Relaxed structures from a DFT study of the aqueous equilibrium [Hg(NH3)2(H2O)2]²⁺ + NH3 ⇌ [Hg(NH3)3(H2O)2]²⁺

They can include metastable forms and fragments. Learned potentials proposed many of the starting structures.

A dissolved species (11 H, 1 Hg, 3 N and 1 O atoms, charge +2, singlet), relaxed in B3LYP-D4 in a continuum of water:
16
pbc="F F F"
Hg 0.412 0.182 -0.348
N 1.37 -1.673 -0.988
H 0.789 -2.48 -0.743
H 1.511 -1.685 -2.003
H 2.284 -1.795 -0.543
N -1.901 -0.14 -0.705
H -2.457 0.387 -0.028
H -2.157 -1.127 -0.614
H -2.184 0.166 -1.64
N 0.621 2.305 0.125
H 0.463 2.883 -0.707
H 1.555 2.522 0.485
H -0.064 2.584 0.834
O 0.248 -0.554 2.132
H -0.006 -1.49 2.177
H -0.482 -0.083 2.565

A dissolved species (9 H, 1 Hg and 3 N atoms, charge +2, singlet), relaxed in B3LYP-D4 in a continuum of water:
13
pbc="F F F"
Hg 0.269 0.41 0.201
N 0.125 1.802 -1.43
H 0.64 2.667 -1.24
H -0.856 2.047 -1.604
H 0.502 1.387 -2.288
N -0.947 -1.46 -0.689
H -1.919 -1.207 -0.889
H -0.963 -2.25 -0.039
H -0.532 -1.789 -1.564
N 0.849 -0.306 2.14
H 0.02 -0.554 2.691
H 1.381 0.398 2.662
H 1.431 -1.145 2.051

A dissolved species (13 H, 1 Hg, 3 N and 2 O atoms, charge +2, singlet), relaxed in B3LYP-D4 in a continuum of water:
19
pbc="F F F"
Hg 0.146 -0.089 -0.098
N -0.841 -1.242 -1.711
H -0.484 -2.2 -1.761
H -1.852 -1.293 -1.554
H -0.689 -0.803 -2.623
N 2.155 0.256 0.758
H 2.635 1.018 0.27
H 2.091 0.51 1.748
H 2.743 -0.58 0.687
N -1.466 1.104 1.079
H -1.228 1.174 2.072
H -1.56 2.057 0.717
H -2.384 0.656 1.013
O 0.45 2.081 -1.674
O -0.341 -2.136 1.601
H 0.89 1.81 -2.495
H -0.435 2.362 -1.956
H -0.134 -1.842 2.502
H 0.301 -2.843 1.426

A dissolved species (11 H, 1 Hg, 3 N and 1 O atoms, charge +2, singlet), relaxed in B3LYP-D4 in a continuum of water:
16
pbc="F F F"
Hg -0.013 -0.276 0.487
N 0.461 1.364 1.852
H 1.215 1.102 2.494
H 0.769 2.189 1.328
H -0.352 1.631 2.414
N -1.11 -2.138 0.155
H -0.612 -2.741 -0.507
H -2.036 -1.94 -0.236
H -1.242 -2.663 1.024
N 1.666 -0.22 -1.17
H 2.54 -0.634 -0.835
H 1.87 0.741 -1.455
H 1.381 -0.737 -2.005
O -1.64 1.13 -0.97
H -1.591 2.059 -0.693
H -1.308 1.133 -1.882

A dissolved species (11 H, 1 Hg, 3 N and 1 O atoms, charge +2, singlet), relaxed in B3LYP-D4 in a continuum of water:
16
pbc="F F F"
Hg 0.414 -0.18 0.276
N -0.723 -1.389 -1.403
H -1.669 -1.64 -1.104
H -0.807 -0.837 -2.261
H -0.235 -2.255 -1.642
N -0.361 -0.926 2.176
H -0.169 -0.274 2.942
H 0.062 -1.827 2.417
H -1.375 -1.06 2.12
N 1.984 0.903 -0.788
H 1.604 1.351 -1.627
H 2.734 0.271 -1.083
H 2.4 1.633 -0.202
O -1.369 1.699 0.144
H -1.343 2.121 -0.73
H -1.146 2.411 0.765

A dissolved species with 12 outer waters (37 H, 1 Hg, 3 N and 14 O atoms, charge +2, singlet), relaxed in B3LYP-D4 in a continuum of water:
55
pbc="F F F"
Hg 0.716 -0.925 -0.535
N -0.592 -2.103 -1.83
H -1.207 -2.68 -1.241
H -1.179 -1.473 -2.384
H -0.076 -2.713 -2.467
N 2.669 -0.213 0.08
H 2.977 0.569 -0.519
H 2.607 0.13 1.052
H 3.372 -0.953 0.035
N -0.781 0.162 0.975
H -0.974 -0.437 1.779
H -0.387 1.037 1.329
H -1.673 0.38 0.53
O 0 1.17 -2.12
O 0.447 -2.836 1.386
H 0.602 1.033 -2.887
H -0.908 0.888 -2.367
H 0.629 -2.357 2.231
H 1.159 -3.506 1.274
O -3.713 -1.123 -0.424
H -3.126 -1.801 -0.019
H -3.86 -0.433 0.264
O -2.738 2.611 -0.637
H -2.677 1.9 -1.315
H -1.817 2.823 -0.42
O -2.08 -3.165 0.517
H -1.181 -3.115 0.932
H -2.477 -3.993 0.823
O -4.116 1.092 1.225
H -3.599 1.708 0.651
H -3.638 1.074 2.068
O 3.228 2.164 -1.609
H 2.483 2.717 -1.276
H 4.015 2.728 -1.582
O 0.832 3.269 -0.734
H 0.399 2.545 -1.264
H 0.528 4.103 -1.122
O -2.618 0.39 -2.351
H -3.197 0.378 -3.128
H -3.026 -0.231 -1.685
O 0.923 -1.406 3.661
H 1.314 -0.54 3.384
H 0.108 -1.18 4.132
O 2.124 0.871 2.76
H 1.562 1.652 2.523
H 2.83 1.217 3.326
O 2.457 -4.664 0.871
H 2.389 -5.507 1.345
H 3.329 -4.317 1.117
O 2.135 0.902 -3.817
H 2.17 1.46 -4.608
H 2.643 1.395 -3.131
O 0.631 2.993 1.963
H -0.273 3.182 2.256
H 0.635 3.129 0.983

A dissolved species with 12 outer waters (35 H, 1 Hg, 3 N and 13 O atoms, charge +2, singlet), relaxed in B3LYP-D4 in a continuum of water:
52
pbc="F F F"
Hg 0.662 -1.976 -0.391
N 1.237 -0.515 1.447
H 2.236 -0.569 1.668
H 1.021 0.455 1.213
H 0.715 -0.75 2.293
N -0.641 -3.29 0.725
H -0.758 -4.205 0.284
H -1.566 -2.844 0.811
H -0.254 -3.419 1.678
N 2.026 -1.391 -1.947
H 2.816 -0.874 -1.519
H 1.584 -0.74 -2.612
H 2.388 -2.194 -2.465
O -1.307 -0.414 -1.058
H -1.084 0.454 -0.635
H -1.424 -0.219 -2.017
O -0.518 -0.944 4.341
H -1.019 -0.369 3.713
H 0.133 -0.359 4.759
O -2.437 3.694 -0.802
H -3.243 3.882 -0.298
H -2.749 3.278 -1.646
O 1.632 2.19 -0.928
H 1.847 3.134 -0.907
H 0.802 2.097 -0.398
O 3.858 0.488 -0.687
H 4.009 0.168 0.228
H 3.1 1.109 -0.635
O -3.177 2.539 -3.174
H -2.586 1.776 -3.386
H -4.07 2.163 -3.145
O -1.461 0.442 -3.66
H -1.59 -0.138 -4.425
H -0.505 0.711 -3.672
O -1.923 0.56 2.505
H -2.626 1.074 2.931
H -2.391 -0.124 1.96
O -2.93 -1.366 0.854
H -2.5 -1.024 0.028
H -3.879 -1.413 0.664
O 0.445 -3.362 3.433
H 0.139 -2.483 3.762
H 1.41 -3.287 3.385
O -0.769 1.872 0.323
H -1.407 2.551 -0.014
H -1.14 1.524 1.166
O 1.135 1.077 -3.384
H 1.639 1.535 -4.073
H 1.319 1.564 -2.542
O 4.274 -0.605 1.88
H 4.801 -1.418 1.843
H 4.728 -0.044 2.528
